Relaxed structures: P6/mmm TaB2(10-12) on Pnma TiSi(110)

6 cells of TaB2(10-12) on 3 of TiSi(110), with [1-210] along [1-11]; the film is strained by +0.7% and −4.7% in the plane and +1.3% along its normal. The learned potential PET-MAD placed the film on the substrate, for up to three pairs of terminations. DFT then relaxed up to 6 Å on each side of the interface, with the rest of the substrate held and the rest of the film rigid, and the same atoms of each slab alone.

The interface (96 B, 48 Si, 48 Ta and 48 Ti atoms), relaxed in r2SCAN+rVV10:
240
Lattice="4.9881 7.4433 0 -9.9762 7.4433 0 0 0 38.4" pbc="T T F"
Si -8.141 8.054 7.199
Si -3.152 8.054 7.199
Si 1.836 8.054 7.199
Ti -5.627 7.457 7.816
Ti -0.639 7.457 7.816
Ti 4.349 7.457 7.816
Ti 0.602 2.746 8.317
Ti -4.386 10.189 8.317
Ti 0.602 10.189 8.317
Si -1.855 2.145 8.4
Si -6.843 9.588 8.4
Si -1.855 9.588 8.4
Si -4.355 5.261 8.67
Si 0.633 5.261 8.67
Si -4.355 12.705 8.67
Ti -1.896 4.509 9.328
Ti -6.884 11.953 9.328
Ti -1.896 11.953 9.328
Ti -8.123 7.362 9.727
Ti -3.135 7.362 9.727
Ti 1.853 7.362 9.727
Si -5.708 6.593 10.147
Si -0.72 6.593 10.147
Si 4.268 6.593 10.147
Si -3.172 2.371 10.451
Si -8.161 9.814 10.451
Si -3.172 9.814 10.451
Ti -0.628 1.622 10.825
Ti -5.616 9.065 10.825
Ti -0.628 9.065 10.825
Ti -4.343 4.509 11.266
Ti 0.645 4.509 11.266
Ti -4.343 11.952 11.266
Si -1.756 3.751 11.733
Si -6.744 11.195 11.733
Si -1.756 11.195 11.733
Si -9.251 6.955 11.999
Si -4.263 6.955 11.999
Si 0.725 6.955 11.999
Ti -6.847 6.202 12.419
Ti -1.859 6.202 12.419
Ti 3.129 6.202 12.419
Ti -8.121 9.07 12.871
Ti -3.133 9.07 12.871
Ti 1.855 9.07 12.871
Si -0.722 0.879 13.288
Si -5.71 8.322 13.288
Si -0.722 8.322 13.288
Si -3.216 4.101 13.567
Si 1.772 4.101 13.567
Si -3.216 11.544 13.567
Ti -0.639 3.353 13.985
Ti -5.627 10.796 13.985
Ti -0.639 10.796 13.985
Ti -4.381 13.666 14.38
Ti 0.64 6.242 14.472
Ti -4.324 6.26 14.461
Si -6.75 5.517 14.787
Si -1.765 5.483 14.888
Si 3.212 5.467 14.87
Si 0.767 1.226 15.139
Si -4.247 8.757 15.108
Si 0.68 8.717 15.217
Ti 3.141 7.935 15.586
Ti -6.784 8.006 15.634
Ti -1.861 7.945 15.667
Ti -3.112 3.378 16.059
Ti 1.877 3.377 16.066
Ti -3.114 10.879 16.07
Si -0.599 2.621 16.372
Si -5.694 10.105 16.496
Si -3.187 13.488 16.538
Si 1.803 5.827 16.73
Si -0.662 10.075 16.683
Si -3.217 5.819 16.803
Ti -5.675 5.242 16.974
Ti -0.6 5.007 17.113
Ti -5.566 12.56 17.111
Ti -4.287 8.026 17.449
Ti 0.582 7.823 17.693
Ti -9.331 8.028 17.653
Si 3.193 7.13 18.177
Ti -1.995 2.106 18.261
Si -1.767 6.846 18.369
Si -6.656 7.397 18.372
Si 0.516 3.026 18.538
Si -4.345 10.355 18.468
Ti -3.135 12.57 18.675
Ti -6.944 9.945 18.842
Si -2.553 4.446 18.998
Ti 2.061 5.025 19.144
Ti -2.113 9.164 19.124
Ti -4.305 6.177 19.343
Si -0.866 11.532 19.331
Si 0.704 9.678 19.411
Si -5.436 12.454 19.654
Ta -0.309 4.938 20.504
Ta 1.471 7.491 20.597
Ta -5.124 8.686 20.59
Ta -1.88 2.501 20.808
Ta -6.849 6.243 20.787
Ta -3.437 11.157 20.822
B 1.649 3.595 20.943
B 3.301 6.112 21
B 0.013 1.155 21.14
B -4.971 4.882 21.137
B -3.265 7.35 21.086
B -1.591 9.838 21.251
B 0.255 2.81 21.502
B 1.85 5.285 21.472
B 3.583 7.76 21.45
B -3.021 8.983 21.508
B -4.716 6.557 21.585
B -1.38 11.507 21.706
Ta -6.224 11.335 21.969
Ta -4.558 13.837 22.046
Ta -2.879 5.149 22.062
Ta -1.203 7.626 22.115
Ta -7.88 8.886 22.079
Ta 0.477 10.1 22.162
B 0.664 6.193 22.427
B -0.968 3.74 22.518
B -5.97 7.476 22.499
B 2.356 8.649 22.524
B -4.3 9.917 22.518
B -2.649 12.43 22.584
B -0.751 5.414 22.943
B -5.744 9.152 22.945
B -2.393 2.928 22.997
B -7.41 6.677 23.004
B 0.916 7.875 22.954
B -4.093 11.615 23.004
Ta 2.788 6.48 23.442
Ta -0.529 1.525 23.516
Ta 1.136 4.022 23.469
Ta -5.501 5.261 23.518
Ta -3.862 7.743 23.485
Ta -2.189 10.202 23.537
B -3.614 3.85 23.944
B -1.957 6.318 23.916
B -8.62 7.568 23.921
B -0.291 8.793 23.947
B -6.947 10.053 23.903
B -5.299 12.524 23.901
B -3.372 5.522 24.421
B -1.722 7.994 24.413
B -8.373 9.25 24.396
B -0.053 10.482 24.448
B -6.711 11.722 24.391
B -5.055 14.197 24.399
Ta -1.486 4.118 24.882
Ta 0.172 6.598 24.863
Ta -6.489 7.855 24.869
Ta 1.831 9.078 24.884
Ta -4.827 10.322 24.883
Ta -3.166 12.805 24.901
B 2.063 5.183 25.343
B 0.404 2.697 25.36
B -4.585 6.43 25.368
B 3.721 7.652 25.355
B -2.925 8.895 25.377
B -1.266 11.39 25.372
B -1.021 1.894 25.841
B 0.645 4.38 25.829
B 2.303 6.854 25.836
B -4.352 8.103 25.842
B -6.009 5.627 25.85
B -2.688 10.58 25.859
Ta -4.128 4.203 26.313
Ta -2.465 6.684 26.313
Ta -9.116 7.924 26.313
Ta -0.802 9.165 26.313
Ta -7.453 10.405 26.313
Ta -5.79 12.886 26.313
B -2.216 2.789 26.768
B -0.553 5.27 26.768
B -7.204 6.51 26.768
B 1.109 7.751 26.768
B -5.541 8.991 26.768
B -3.879 11.472 26.768
B -1.986 4.474 27.24
B -0.323 6.955 27.24
B -6.974 8.195 27.24
B 1.34 9.436 27.24
B -5.311 10.677 27.24
B -3.649 13.158 27.24
Ta -0.098 3.069 27.746
Ta 1.565 5.55 27.746
Ta -5.086 6.79 27.746
Ta 3.227 8.031 27.746
Ta -3.424 9.271 27.746
Ta -1.761 11.753 27.746
B -3.19 5.381 28.18
B -1.527 7.862 28.18
B -8.178 9.102 28.18
B 0.136 10.343 28.18
B -6.515 11.583 28.18
B -4.853 14.064 28.18
B 0.347 0.88 28.656
B 2.01 3.361 28.656
B -4.641 4.601 28.656
B 3.673 5.842 28.656
B -2.978 7.083 28.656
B -1.316 9.564 28.656
Ta -2.708 3.172 29.096
Ta -1.045 5.653 29.096
Ta -7.696 6.894 29.096
Ta 0.617 8.134 29.096
Ta -6.033 9.375 29.096
Ta -4.371 11.856 29.096
B -0.853 1.78 29.751
B 0.809 4.261 29.751
B -5.841 5.501 29.751
B 2.472 6.742 29.751
B -4.179 7.982 29.751
B -2.516 10.463 29.751
B -0.614 3.451 30.231
B 1.049 5.932 30.231
B -5.602 7.173 30.231
B 2.712 8.413 30.231
B -3.939 9.654 30.231
B -2.276 12.135 30.231
Ta 1.338 2.001 30.46
Ta 3 4.482 30.46
Ta -3.65 5.723 30.46
Ta 4.663 6.963 30.46
Ta -1.988 8.204 30.46
Ta -0.325 10.685 30.46
B -1.818 4.4 31.055
B -0.155 6.881 31.055
B -6.806 8.122 31.055
B 1.508 9.362 31.055
B -5.143 10.603 31.055
B -3.48 13.084 31.055
B -3.287 3.622 31.323
B -1.624 6.103 31.323
B -8.275 7.344 31.323
B 0.039 8.585 31.323
B -6.612 9.825 31.323
B -4.949 12.306 31.323

The strained slab of P6/mmm TaB2(10-12) alone (96 B and 48 Ta atoms), relaxed in r2SCAN+rVV10:
144
Lattice="4.9881 7.4433 0 -9.9762 7.4433 0 0 0 24" pbc="T T F"
Ta -1.764 2.449 6.774
B 0.483 2.668 6.788
Ta -0.102 4.93 6.774
B 2.146 5.149 6.79
Ta -6.753 6.171 6.774
B -4.505 6.39 6.788
Ta 1.561 7.411 6.774
B 3.809 7.63 6.789
Ta -5.09 8.652 6.774
B -2.842 8.871 6.789
Ta -3.427 11.133 6.774
B -1.18 11.352 6.789
B 0.122 1.104 7.039
B 1.785 3.585 7.039
B -4.866 4.825 7.039
B 3.447 6.066 7.039
B -3.204 7.306 7.039
B -1.541 9.787 7.039
Ta -2.835 5.169 8.009
Ta -1.172 7.65 8.009
Ta -7.823 8.891 8.009
Ta 0.491 10.131 8.009
Ta -6.16 11.372 8.009
Ta -4.498 13.853 8.009
B -0.947 3.753 8.507
B 0.716 6.234 8.507
B -5.935 7.475 8.507
B 2.379 8.715 8.507
B -4.272 9.956 8.507
B -2.609 12.437 8.507
B -2.385 2.966 8.946
B -0.723 5.447 8.946
B -7.373 6.688 8.946
B 0.94 7.928 8.946
B -5.711 9.169 8.946
B -4.048 11.65 8.946
Ta -0.504 1.567 9.417
Ta 1.159 4.049 9.417
Ta -5.492 5.289 9.417
Ta 2.821 6.53 9.417
Ta -3.829 7.77 9.417
Ta -2.167 10.251 9.417
B -3.599 3.88 9.87
B -1.936 6.361 9.87
B -8.587 7.601 9.87
B -0.274 8.842 9.87
B -6.924 10.082 9.87
B -5.262 12.563 9.87
B -3.367 5.562 10.327
B -1.704 8.043 10.328
B -8.355 9.284 10.327
B -0.041 10.524 10.328
B -6.692 11.765 10.328
B -5.029 14.246 10.328
Ta -1.471 4.158 10.825
Ta 0.192 6.639 10.825
Ta -6.459 7.879 10.825
Ta 1.855 9.12 10.825
Ta -4.796 10.361 10.825
Ta -3.134 12.842 10.825
B 0.418 2.741 11.274
B 2.081 5.221 11.274
B -4.57 6.462 11.274
B 3.743 7.703 11.274
B -2.907 8.943 11.274
B -1.245 11.424 11.274
B -0.993 1.931 11.786
B 0.67 4.412 11.786
B -5.981 5.652 11.786
B 2.332 6.893 11.786
B -4.318 8.133 11.786
B -2.656 10.614 11.786
Ta -4.104 4.245 12.252
Ta -2.442 6.726 12.252
Ta -9.092 7.966 12.252
Ta -0.779 9.207 12.252
Ta -7.43 10.447 12.252
Ta -5.767 12.928 12.252
B -2.193 2.831 12.708
B -0.53 5.312 12.708
B -7.181 6.552 12.708
B 1.133 7.793 12.708
B -5.518 9.033 12.708
B -3.855 11.514 12.708
B -1.962 4.516 13.179
B -0.3 6.997 13.179
B -6.95 8.238 13.179
B 1.363 9.478 13.179
B -5.288 10.719 13.179
B -3.625 13.2 13.179
Ta -0.075 3.111 13.685
Ta 1.588 5.592 13.685
Ta -5.063 6.832 13.685
Ta 3.251 8.073 13.685
Ta -3.4 9.314 13.685
Ta -1.737 11.795 13.685
B -3.166 5.423 14.119
B -1.504 7.904 14.119
B -8.154 9.144 14.119
B 0.159 10.385 14.119
B -6.492 11.625 14.119
B -4.829 14.107 14.119
B 0.371 0.922 14.596
B 2.033 3.403 14.596
B -4.617 4.644 14.596
B 3.696 5.884 14.596
B -2.955 7.125 14.596
B -1.292 9.606 14.596
Ta -2.685 3.214 15.035
Ta -1.022 5.695 15.035
Ta -7.673 6.936 15.035
Ta 0.641 8.177 15.035
Ta -6.01 9.417 15.035
Ta -4.347 11.898 15.035
B -0.83 1.822 15.69
B 0.833 4.303 15.69
B -5.818 5.543 15.69
B 2.496 6.784 15.69
B -4.155 8.024 15.69
B -2.493 10.506 15.69
B -0.59 3.493 16.17
B 1.073 5.974 16.17
B -5.578 7.215 16.17
B 2.735 8.455 16.17
B -3.915 9.696 16.17
B -2.253 12.177 16.17
Ta 1.361 2.043 16.399
Ta 3.024 4.524 16.399
Ta -3.627 5.765 16.399
Ta 4.687 7.005 16.399
Ta -1.964 8.246 16.399
Ta -0.301 10.727 16.399
B -1.794 4.442 16.994
B -0.131 6.923 16.994
B -6.782 8.164 16.994
B 1.531 9.404 16.994
B -5.119 10.645 16.994
B -3.457 13.126 16.994
B -3.263 3.664 17.262
B -1.601 6.146 17.262
B -8.251 7.386 17.262
B 0.062 8.627 17.262
B -6.589 9.867 17.262
B -4.926 12.348 17.262

The interface (96 B, 48 Si, 48 Ta and 48 Ti atoms), relaxed in r2SCAN+rVV10:
240
Lattice="4.9881 7.4433 0 -9.9762 7.4433 0 0 0 38.4" pbc="T T F"
Si -5.536 4.837 7.444
Si -0.548 4.837 7.444
Ti -3.042 5.649 7.373
Ti 1.946 5.649 7.373
Si -5.536 12.28 7.444
Ti -3.042 13.092 7.373
Si -8.194 8.117 7.668
Si -3.206 8.117 7.668
Si 1.782 8.117 7.668
Ti -5.611 7.326 8.322
Ti -0.623 7.326 8.322
Ti 4.365 7.326 8.322
Ti 0.637 2.788 8.749
Ti -4.351 10.232 8.749
Ti 0.637 10.232 8.749
Si -1.806 2.088 8.919
Si -6.794 9.532 8.919
Si -1.806 9.532 8.919
Si -4.306 5.229 9.432
Si 0.682 5.229 9.432
Si -4.306 12.672 9.432
Ti -1.872 4.489 9.806
Ti -6.86 11.932 9.806
Ti -1.872 11.932 9.806
Ti -8.126 7.371 10.251
Ti -3.138 7.371 10.251
Ti 1.85 7.371 10.251
Si -5.734 6.614 10.714
Si -0.746 6.614 10.714
Si 4.242 6.614 10.714
Si -8.173 9.805 10.947
Si -3.185 9.805 10.947
Si 1.804 9.805 10.947
Ti -0.634 1.622 11.352
Ti -5.622 9.065 11.352
Ti -0.634 9.065 11.352
Ti -4.353 4.475 11.859
Ti 0.636 4.475 11.859
Ti -4.353 11.918 11.859
Si -1.774 3.738 12.255
Si -6.762 11.181 12.255
Si -1.774 11.181 12.255
Si -9.254 6.939 12.525
Si -4.266 6.939 12.525
Si 0.722 6.939 12.525
Ti -6.843 6.191 12.942
Ti -1.855 6.191 12.942
Ti 3.133 6.191 12.942
Ti -8.121 9.07 13.412
Ti -3.133 9.07 13.412
Ti 1.855 9.07 13.412
Si -0.724 0.867 13.815
Si -5.689 8.311 13.833
Si -0.707 8.319 13.803
Si -3.225 4.13 14.06
Si 1.769 4.113 14.084
Si -3.183 11.55 14.146
Ti -0.646 3.366 14.507
Ti -5.609 10.8 14.458
Ti -0.632 10.764 14.495
Ti -4.375 6.191 15.034
Ti 0.597 6.207 15.001
Ti -4.339 13.648 15.062
Si 3.165 5.478 15.412
Si -1.841 5.493 15.457
Si 0.726 1.24 15.619
Si -6.741 5.386 15.6
Si -4.272 8.603 15.746
Si 0.676 8.656 15.708
Ti -1.859 8.007 16.041
Ti -6.866 7.9 16.104
Ti 3.112 7.917 16.095
Ti -3.062 3.285 16.35
Ti 1.854 3.363 16.473
Ti -3.161 10.809 16.611
Si -5.646 10.083 16.825
Si -0.683 2.567 16.965
Si -0.672 10.198 17.005
Si 1.668 5.771 17.416
Si -3.474 5.567 17.522
Ti -5.73 12.466 17.641
Si -3.231 13.141 17.585
Ti -0.756 4.963 17.733
Ti -9.367 7.944 17.968
Ti 0.581 8.07 18.246
Si -1.883 7.134 18.315
Si -3.79 3.266 18.613
Si 3.162 7.107 18.6
Ti -6.912 9.421 18.669
Si 0.787 3.165 18.822
Ti -5.865 4.909 18.85
Ti -4.405 7.731 18.883
Ti -2.217 9.749 19.013
Si -4.666 10.461 19.162
Ti -1.626 2.053 19.287
Si -7.052 7.067 19.289
Ta -3.327 5.086 20.459
Ta -5.121 13.841 20.474
Ta -8.521 8.818 20.628
Ta 0.035 9.965 20.639
Ta -6.778 11.348 20.555
Ta -1.663 7.518 20.684
B -5.271 6.394 20.755
B -3.571 8.898 20.823
B -1.892 11.333 20.808
B 2.95 7.704 20.887
B 1.308 5.218 21.018
B -0.349 2.761 21.055
B -5.481 4.745 21.307
B 2.729 6.047 21.308
B -3.861 7.241 21.281
B -0.619 1.066 21.424
B 1.089 3.575 21.439
B -2.148 9.695 21.381
Ta -7.379 6.127 21.846
Ta -5.734 8.632 21.752
Ta -4.041 11.104 21.823
Ta -0.724 4.906 22.017
Ta 0.942 7.371 22.006
Ta -2.387 2.436 22.059
B -4.267 3.868 22.344
B -5.957 12.556 22.311
B -2.626 6.318 22.369
B -9.296 7.557 22.378
B -0.941 8.803 22.408
B -7.624 10.061 22.352
B -2.851 4.644 22.83
B -7.841 8.361 22.816
B -6.174 10.845 22.774
B -4.514 13.315 22.787
B -1.19 7.109 22.893
B 0.479 9.608 22.888
Ta -4.747 6.042 23.255
Ta -3.089 8.513 23.28
Ta -1.413 11.01 23.284
Ta 0.247 2.313 23.372
Ta 1.928 4.796 23.359
Ta 3.574 7.274 23.354
B -6.624 7.452 23.7
B -4.971 9.923 23.686
B -3.304 12.403 23.721
B -1.652 3.745 23.834
B 0.018 6.212 23.818
B 1.674 8.693 23.832
B -6.875 5.776 24.222
B -5.217 8.26 24.206
B -3.555 10.733 24.218
B -1.881 2.051 24.298
B -0.219 4.536 24.292
B 1.443 7.011 24.294
Ta -3.789 3.469 24.737
Ta -2.127 5.945 24.73
Ta -8.746 7.161 24.721
Ta -7.088 9.652 24.723
Ta -5.427 12.125 24.701
Ta -0.462 8.428 24.753
B -0.68 1.148 25.225
B 0.987 3.631 25.221
B -5.677 4.885 25.175
B 2.648 6.116 25.225
B -4.022 7.365 25.176
B -2.356 9.842 25.172
B 0.747 1.95 25.693
B 2.41 4.434 25.692
B -4.257 5.685 25.672
B 4.074 6.911 25.683
B -2.6 8.166 25.68
B -0.935 10.648 25.682
Ta -1.147 3.375 26.159
Ta 0.516 5.856 26.159
Ta -6.135 7.097 26.159
Ta 2.178 8.337 26.159
Ta -4.472 9.578 26.159
Ta -2.81 12.059 26.159
B -3.059 4.789 26.615
B -1.396 7.27 26.615
B -8.047 8.511 26.615
B 0.266 9.751 26.615
B -6.384 10.992 26.615
B -4.722 13.473 26.615
B -3.289 3.104 27.086
B -1.626 5.585 27.086
B -8.277 6.825 27.086
B 0.036 8.066 27.086
B -6.615 9.306 27.086
B -4.952 11.787 27.086
Ta -0.189 0.787 27.592
Ta 1.474 3.268 27.592
Ta -5.177 4.509 27.592
Ta 3.137 5.749 27.592
Ta -3.514 6.99 27.592
Ta -1.851 9.471 27.592
B -2.085 2.197 28.026
B -0.422 4.678 28.026
B -7.073 5.919 28.026
B 1.24 7.159 28.026
B -5.41 8.4 28.026
B -3.748 10.881 28.026
B -0.634 2.976 28.502
B 1.029 5.457 28.502
B -5.622 6.698 28.502
B 2.692 7.938 28.502
B -3.959 9.179 28.502
B -2.296 11.66 28.502
Ta -2.567 4.405 28.942
Ta -0.904 6.886 28.942
Ta -7.555 8.127 28.942
Ta 0.759 9.368 28.942
Ta -5.892 10.608 28.942
Ta -4.23 13.089 28.942
B 0.567 2.076 29.597
B 2.229 4.557 29.597
B -4.421 5.798 29.597
B 3.892 7.038 29.597
B -2.759 8.279 29.597
B -1.096 10.76 29.597
B -4.661 4.127 30.077
B -2.999 6.608 30.077
B -9.649 7.848 30.077
B -1.336 9.089 30.077
B -7.987 10.329 30.077
B -6.324 12.81 30.077
Ta -1.624 1.855 30.306
Ta 0.038 4.336 30.306
Ta -6.612 5.577 30.306
Ta 1.701 6.817 30.306
Ta -4.95 8.057 30.306
Ta -3.287 10.539 30.306
B -3.457 3.177 30.901
B -1.794 5.659 30.901
B -8.445 6.899 30.901
B -0.132 8.14 30.901
B -6.783 9.38 30.901
B -5.12 11.861 30.901
B -1.988 3.955 31.169
B -0.325 6.436 31.169
B -6.976 7.677 31.169
B 1.337 8.917 31.169
B -5.314 10.158 31.169
B -3.651 12.639 31.169

The interface (96 B, 48 Si, 48 Ta and 48 Ti atoms), relaxed in r2SCAN+rVV10:
240
Lattice="4.9881 7.4433 0 -9.9762 7.4433 0 0 0 38.4" pbc="T T F"
Ti -3.042 5.649 7.5
Ti 1.946 5.649 7.5
Ti -3.042 13.092 7.5
Si -5.536 4.837 7.572
Si -0.548 4.837 7.572
Si -5.536 12.28 7.572
Si -8.194 8.117 7.796
Si -3.206 8.117 7.796
Si 1.782 8.117 7.796
Ti -5.611 7.326 8.45
Ti -0.623 7.326 8.45
Ti 4.365 7.326 8.45
Ti 0.637 2.788 8.877
Ti -4.351 10.232 8.877
Ti 0.637 10.232 8.877
Si -1.806 2.088 9.047
Si -6.794 9.532 9.047
Si -1.806 9.532 9.047
Si -4.306 5.229 9.56
Si 0.682 5.229 9.56
Si -4.306 12.672 9.56
Ti -1.872 4.489 9.934
Ti -6.86 11.932 9.934
Ti -1.872 11.932 9.934
Ti -8.126 7.371 10.379
Ti -3.138 7.371 10.379
Ti 1.85 7.371 10.379
Si -5.734 6.614 10.841
Si -0.746 6.614 10.841
Si 4.242 6.614 10.841
Si -8.173 9.805 11.075
Si -3.185 9.805 11.075
Si 1.804 9.805 11.075
Ti -0.634 1.622 11.48
Ti -5.622 9.065 11.48
Ti -0.634 9.065 11.48
Ti -4.353 4.475 11.986
Ti 0.636 4.475 11.986
Ti -4.353 11.918 11.986
Si -1.774 3.738 12.383
Si -6.762 11.181 12.383
Si -1.774 11.181 12.383
Si -9.254 6.939 12.653
Si -4.266 6.939 12.653
Si 0.722 6.939 12.653
Ti -6.843 6.191 13.07
Ti -1.855 6.191 13.07
Ti 3.133 6.191 13.07
Ti -8.121 9.07 13.54
Ti -3.133 9.07 13.54
Ti 1.855 9.07 13.54
Si -0.73 8.315 13.934
Si -0.712 0.865 13.958
Si -5.694 8.306 13.991
Si -3.216 4.109 14.226
Si 1.798 4.111 14.221
Si -3.184 11.567 14.239
Ti -0.618 10.813 14.537
Ti -0.629 3.353 14.629
Ti -5.592 10.787 14.598
Ti 0.645 6.202 15.116
Ti -4.367 6.219 15.18
Ti -4.333 13.653 15.168
Si -1.836 5.493 15.522
Si 3.244 5.427 15.623
Si -6.747 5.448 15.674
Si 0.749 8.7 15.711
Si 0.725 1.194 15.827
Si -4.256 8.647 15.903
Ti 3.127 7.903 16.233
Ti -6.838 7.948 16.321
Ti -1.829 7.926 16.284
Ti 1.861 3.334 16.598
Ti -3.122 3.378 16.658
Ti -3.139 10.833 16.66
Si -0.628 10.211 16.894
Si -0.721 2.602 17.028
Si -5.631 10.19 17.047
Si 1.749 5.728 17.497
Si -3.206 5.747 17.613
Si -3.219 13.224 17.602
Ti -0.681 5.077 17.652
Ti 0.626 7.897 18.012
Ti -5.766 12.593 18.208
Ti -5.605 4.99 18.381
Ti -9.481 8.04 18.378
Ti -4.355 7.93 18.58
Si 0.645 3.393 18.828
Si 2.996 7.354 18.835
Ti -1.929 9.565 18.758
Si -1.542 7.077 18.883
Si -6.922 7.224 18.944
Ti -7.047 9.831 18.964
Si 0.641 10.121 18.983
Si -4.329 10.599 19.07
Ti -1.863 2.45 19.221
B -4.112 5.744 20.227
B 4.454 6.73 20.218
B 1.015 1.9 20.29
B 2.725 4.311 20.279
B -2.527 8.18 20.329
B -0.832 10.768 20.283
B -0.477 1.061 20.587
B 2.912 6.017 20.585
B 1.282 3.554 20.753
B -5.483 4.907 20.769
B -3.863 7.316 20.822
B -2.137 9.81 20.875
Ta -0.235 8.406 21.131
Ta -8.488 7.182 21.225
Ta -5.174 12.049 21.235
Ta -3.58 3.481 21.294
Ta -1.909 5.898 21.259
B -1.659 1.999 21.54
B 1.686 6.969 21.542
Ta -6.832 9.597 21.468
B 0.026 4.507 21.642
B -6.652 5.772 21.677
B -4.987 8.226 21.723
B -3.321 10.715 21.694
B -1.397 3.687 21.994
B 0.262 6.178 21.998
B 1.908 8.627 22.036
B -3.071 12.388 22.097
B -6.396 7.41 22.181
B -4.712 9.881 22.196
Ta 0.469 2.292 22.616
Ta 2.146 4.784 22.582
Ta 3.806 7.229 22.555
Ta -4.527 6.012 22.664
Ta -2.842 8.471 22.672
Ta -1.193 10.977 22.668
B -0.932 7.072 23.046
B 0.711 9.536 23.041
B -2.602 4.588 23.078
B -5.923 10.812 23.144
B -4.27 13.277 23.085
B -7.611 8.298 23.152
B -4.041 3.793 23.583
B -2.376 6.275 23.564
B -9.051 7.515 23.564
B -0.71 8.75 23.552
B -7.375 10.007 23.626
B -5.71 12.492 23.565
Ta -2.156 2.374 24.018
Ta -0.492 4.869 24.054
Ta -7.152 6.095 24.105
Ta 1.178 7.337 24.054
Ta -5.483 8.582 24.14
Ta -3.816 11.077 24.098
B -0.272 0.977 24.502
B 1.391 3.469 24.521
B -5.243 4.692 24.545
B 3.063 5.945 24.506
B -3.577 7.171 24.543
B -1.915 9.655 24.531
B -0.04 2.665 25
B 1.63 5.15 24.996
B -5.016 6.381 25.021
B 3.293 7.626 24.989
B -3.348 8.863 25.024
B -1.687 11.339 25.023
Ta -3.12 4.975 25.454
Ta -1.456 7.456 25.454
Ta -8.132 8.702 25.48
Ta 0.208 9.928 25.453
Ta -6.462 11.194 25.482
Ta -4.795 13.665 25.468
B -1.24 3.558 25.954
B 0.423 6.039 25.954
B -6.228 7.279 25.954
B 2.086 8.52 25.954
B -4.565 9.76 25.954
B -2.903 12.241 25.954
B -2.659 2.753 26.434
B -0.997 5.234 26.434
B -7.647 6.475 26.434
B 0.666 7.715 26.434
B -5.985 8.956 26.434
B -4.322 11.437 26.434
Ta -0.763 1.345 26.917
Ta 0.9 3.826 26.917
Ta -5.751 5.067 26.917
Ta 2.562 6.307 26.917
Ta -4.088 7.548 26.917
Ta -2.426 10.029 26.917
B -3.851 3.655 27.365
B -2.188 6.136 27.365
B -8.839 7.377 27.365
B -0.525 8.617 27.365
B -7.176 9.858 27.365
B -5.513 12.339 27.365
B -3.625 5.344 27.838
B -1.962 7.825 27.838
B -8.613 9.065 27.838
B -0.299 10.306 27.838
B -6.95 11.546 27.838
B -5.287 14.027 27.838
Ta -1.727 3.936 28.305
Ta -0.065 6.417 28.305
Ta -6.715 7.657 28.305
Ta 1.598 8.898 28.305
Ta -5.053 10.138 28.305
Ta -3.39 12.619 28.305
B 0.162 2.535 28.787
B 1.825 5.017 28.787
B -4.826 6.257 28.787
B 3.487 7.498 28.787
B -3.163 8.738 28.787
B -1.501 11.219 28.787
B -1.288 1.763 29.252
B 0.375 4.244 29.252
B -6.276 5.485 29.252
B 2.037 6.725 29.252
B -4.613 7.966 29.252
B -2.951 10.447 29.252
Ta -4.349 4.031 29.684
Ta -2.687 6.512 29.684
Ta -9.338 7.753 29.684
Ta -1.024 8.993 29.684
Ta -7.675 10.234 29.684
Ta -6.012 12.715 29.684
B -2.537 2.696 30.436
B -0.875 5.177 30.436
B -7.526 6.417 30.436
B 0.788 7.658 30.436
B -5.863 8.898 30.436
B -4.2 11.379 30.436
B -2.284 4.34 30.65
B -0.622 6.821 30.65
B -7.272 8.061 30.65
B 1.041 9.302 30.65
B -5.61 10.542 30.65
B -3.947 13.023 30.65
Ta -0.353 2.975 30.987
Ta 1.309 5.456 30.987
Ta -5.341 6.696 30.987
Ta 2.972 7.937 30.987
Ta -3.679 9.177 30.987
Ta -2.016 11.659 30.987
